Relaxed crystal structures

LuMnSn2 (Pbam), relaxed in r2SCAN:
{"group": "Pbam", "cell": {"a": 10.33, "b": 11.505, "c": 8.894}, "sites": [["Lu", "4g", 0.1634, 0.1796, 0], ["Lu", "8i", 0.1701, 0.4521, 0.2452], ["Mn", "4e", 0, 0, 0.2425], ["Mn", "8i", 0.0862, 0.7525, 0.2465], ["Sn", "4g", 0.0417, 0.6195, 0], ["Sn", "4g", 0.1355, 0.8999, 0], ["Sn", "4h", 0.0414, 0.619, 0.5], ["Sn", "4h", 0.1245, 0.9027, 0.5], ["Sn", "8i", 0.1657, 0.1804, 0.3389]]}

LuMnSn2 (C2/m), relaxed in r2SCAN:
{"group": "C2/m", "cell": {"a": 17.362, "b": 4.226, "c": 5.528, "beta": 107.75}, "sites": [["Lu", "4i", 0.0893, 0, 0.285], ["Mn", "4i", 0.2898, 0, 0.8776], ["Sn", "4i", 0.2979, 0, 0.3755], ["Sn", "4i", 0.447, 0, 0.1815]]}

LuNiSn2 (C2/m), no spin, relaxed in r2SCAN:
{"group": "C2/m", "cell": {"a": 17.284, "b": 4.243, "c": 5.156, "beta": 113.98}, "sites": [["Lu", "4i", 0.095, 0, 0.3506], ["Ni", "4i", 0.2896, 0, 0.7157], ["Sn", "4i", 0.2803, 0, 0.2223], ["Sn", "4i", 0.4382, 0, 0.1458]]}

LuNiSn2 (Cmcm), no spin, relaxed in r2SCAN:
{"group": "Cmcm", "cell": {"a": 4.189, "b": 19.02, "c": 4.272}, "sites": [["Lu", "4c", 0, 0.1119, 0.25], ["Ni", "4c", 0, 0.3265, 0.25], ["Sn", "4c", 0, 0.4535, 0.25], ["Sn", "4c", 0, 0.7491, 0.25]]}

MgMn6Sn6 (P6/mmm), relaxed in r2SCAN:
{"group": "P6/mmm", "cell": {"a": 5.631, "c": 9.034}, "sites": [["Mg", "1a", 0, 0, 0], ["Mn", "6i", 0.5, 0, 0.2492], ["Sn", "2c", "1/3", "2/3", 0], ["Sn", "2d", "1/3", "2/3", 0.5], ["Sn", "2e", 0, 0, 0.329]]}
